Relaxed structures from a DFT study of Nb on W's site in W (Im-3m)

They can include metastable forms and reference structures, such as a clean host or a free molecule. Learned potentials proposed many of the starting structures, and made any amorphous part.

A periodic cell (NbW215), relaxed in r2SCAN:
216
Lattice="-9.507 9.507 9.507 9.507 -9.507 9.507 9.507 9.507 -9.507" pbc="T T T"
W 7.913 7.913 -7.913
W 6.339 6.339 -6.339
W 9.507 6.335 -6.335
W 6.335 9.507 -6.335
W 4.753 4.753 -4.753
W 7.923 4.753 -4.753
W 11.091 4.753 -4.753
W 4.753 7.923 -4.753
W 4.753 11.091 -4.753
W 7.922 7.922 -4.749
W 3.168 3.168 -3.168
W 6.338 3.169 -3.169
W 9.507 3.169 -3.169
W 12.676 3.169 -3.169
W 3.169 6.338 -3.169
W 6.338 6.338 -3.169
W 9.507 6.338 -3.168
W 3.169 9.507 -3.169
W 6.338 9.507 -3.168
W 3.169 12.676 -3.169
W 1.594 1.594 -1.594
W 4.758 1.585 -1.585
W 7.923 1.585 -1.585
W 11.09 1.585 -1.585
W 14.256 1.585 -1.585
W 1.585 4.758 -1.585
W 4.754 4.754 -1.584
W 7.922 4.753 -1.584
W 11.091 4.753 -1.584
W 1.585 7.923 -1.585
W 4.753 7.922 -1.584
W 7.922 7.922 -1.584
W 1.585 11.09 -1.585
W 4.753 11.091 -1.584
W 1.585 14.256 -1.585
Nb 0 0 0
W 3.177 0 0
W 6.342 0 0
W 9.507 0 0
W 12.672 0 0
W 15.837 0 0
W 0 3.177 0
W 3.172 3.172 0
W 6.339 3.169 0
W 9.507 3.169 0
W 12.675 3.169 0
W 0 6.342 0
W 3.169 6.339 0
W 6.338 6.338 0
W 9.507 6.338 0
W 0 9.507 0
W 3.169 9.507 0
W 6.338 9.507 0
W 0 12.672 0
W 3.169 12.675 0
W 0 15.837 0
W 1.594 -1.594 1.594
W 4.758 -1.585 1.585
W 7.923 -1.585 1.585
W 11.09 -1.585 1.585
W 14.256 -1.585 1.585
W -1.594 1.594 1.594
W 1.594 1.594 1.594
W 4.758 1.585 1.585
W 7.923 1.585 1.585
W 11.09 1.585 1.585
W 14.256 1.585 1.585
W -1.585 4.758 1.585
W 1.585 4.758 1.585
W 4.754 4.754 1.584
W 7.922 4.753 1.584
W 11.091 4.753 1.584
W -1.585 7.923 1.585
W 1.585 7.923 1.585
W 4.753 7.922 1.584
W 7.922 7.922 1.584
W -1.585 11.09 1.585
W 1.585 11.09 1.585
W 4.753 11.091 1.584
W -1.585 14.256 1.585
W 1.585 14.256 1.585
W 3.168 -3.168 3.168
W 6.338 -3.169 3.169
W 9.507 -3.169 3.169
W 12.676 -3.169 3.169
W 0 0 3.177
W 3.172 0 3.172
W 6.339 0 3.169
W 9.507 0 3.169
W 12.675 0 3.169
W -3.168 3.168 3.168
W 0 3.172 3.172
W 3.168 3.168 3.168
W 6.338 3.169 3.169
W 9.507 3.169 3.169
W 12.676 3.169 3.169
W -3.169 6.338 3.169
W 0 6.339 3.169
W 3.169 6.338 3.169
W 6.338 6.338 3.169
W 9.507 6.338 3.168
W -3.169 9.507 3.169
W 0 9.507 3.169
W 3.169 9.507 3.169
W 6.338 9.507 3.168
W -3.169 12.676 3.169
W 0 12.675 3.169
W 3.169 12.676 3.169
W 7.922 7.922 4.749
W 4.753 -4.753 4.753
W 7.923 -4.753 4.753
W 11.091 -4.753 4.753
W 1.585 -1.585 4.758
W 4.754 -1.584 4.754
W 7.922 -1.584 4.753
W 11.091 -1.584 4.753
W -1.585 1.585 4.758
W 1.585 1.585 4.758
W 4.754 1.584 4.754
W 7.922 1.584 4.753
W 11.091 1.584 4.753
W -4.753 4.753 4.753
W -1.584 4.754 4.754
W 1.584 4.754 4.754
W 4.753 4.753 4.753
W 7.923 4.753 4.753
W 11.091 4.753 4.753
W -4.753 7.923 4.753
W -1.584 7.922 4.753
W 1.584 7.922 4.753
W 4.753 7.923 4.753
W -4.753 11.091 4.753
W -1.584 11.091 4.753
W 1.584 11.091 4.753
W 4.753 11.091 4.753
W 6.339 -6.339 6.339
W 9.507 -6.335 6.335
W 3.169 -3.169 6.338
W 6.338 -3.169 6.338
W 9.507 -3.168 6.338
W 0 0 6.342
W 3.169 0 6.339
W 6.338 0 6.338
W 9.507 0 6.338
W -3.169 3.169 6.338
W 0 3.169 6.339
W 3.169 3.169 6.338
W 6.338 3.169 6.338
W 9.507 3.168 6.338
W -6.339 6.339 6.339
W -3.169 6.338 6.338
W 0 6.338 6.338
W 3.169 6.338 6.338
W 6.339 6.339 6.339
W 9.507 6.335 6.335
W -6.335 9.507 6.335
W -3.168 9.507 6.338
W 0 9.507 6.338
W 3.168 9.507 6.338
W 6.335 9.507 6.335
W 7.913 -7.913 7.913
W 4.753 -4.753 7.923
W 7.922 -4.749 7.922
W 1.585 -1.585 7.923
W 4.753 -1.584 7.922
W 7.922 -1.584 7.922
W -1.585 1.585 7.923
W 1.585 1.585 7.923
W 4.753 1.584 7.922
W 7.922 1.584 7.922
W 7.922 4.749 7.922
W -4.753 4.753 7.923
W -1.584 4.753 7.922
W 1.584 4.753 7.922
W 4.753 4.753 7.923
W -7.913 7.913 7.913
W -4.749 7.922 7.922
W -1.584 7.922 7.922
W 1.584 7.922 7.922
W 4.749 7.922 7.922
W 7.913 7.913 7.913
W 6.335 -6.335 9.507
W 3.169 -3.169 9.507
W 6.338 -3.168 9.507
W 0 0 9.507
W 3.169 0 9.507
W 6.338 0 9.507
W -3.169 3.169 9.507
W 0 3.169 9.507
W 3.169 3.169 9.507
W 6.338 3.168 9.507
W -6.335 6.335 9.507
W -3.168 6.338 9.507
W 0 6.338 9.507
W 3.168 6.338 9.507
W 6.335 6.335 9.507
W 4.753 -4.753 11.091
W 1.585 -1.585 11.09
W 4.753 -1.584 11.091
W -1.585 1.585 11.09
W 1.585 1.585 11.09
W 4.753 1.584 11.091
W -4.753 4.753 11.091
W -1.584 4.753 11.091
W 1.584 4.753 11.091
W 4.753 4.753 11.091
W 3.169 -3.169 12.676
W 0 0 12.672
W 3.169 0 12.675
W -3.169 3.169 12.676
W 0 3.169 12.675
W 3.169 3.169 12.676
W 1.585 -1.585 14.256
W -1.585 1.585 14.256
W 1.585 1.585 14.256
W 0 0 15.837
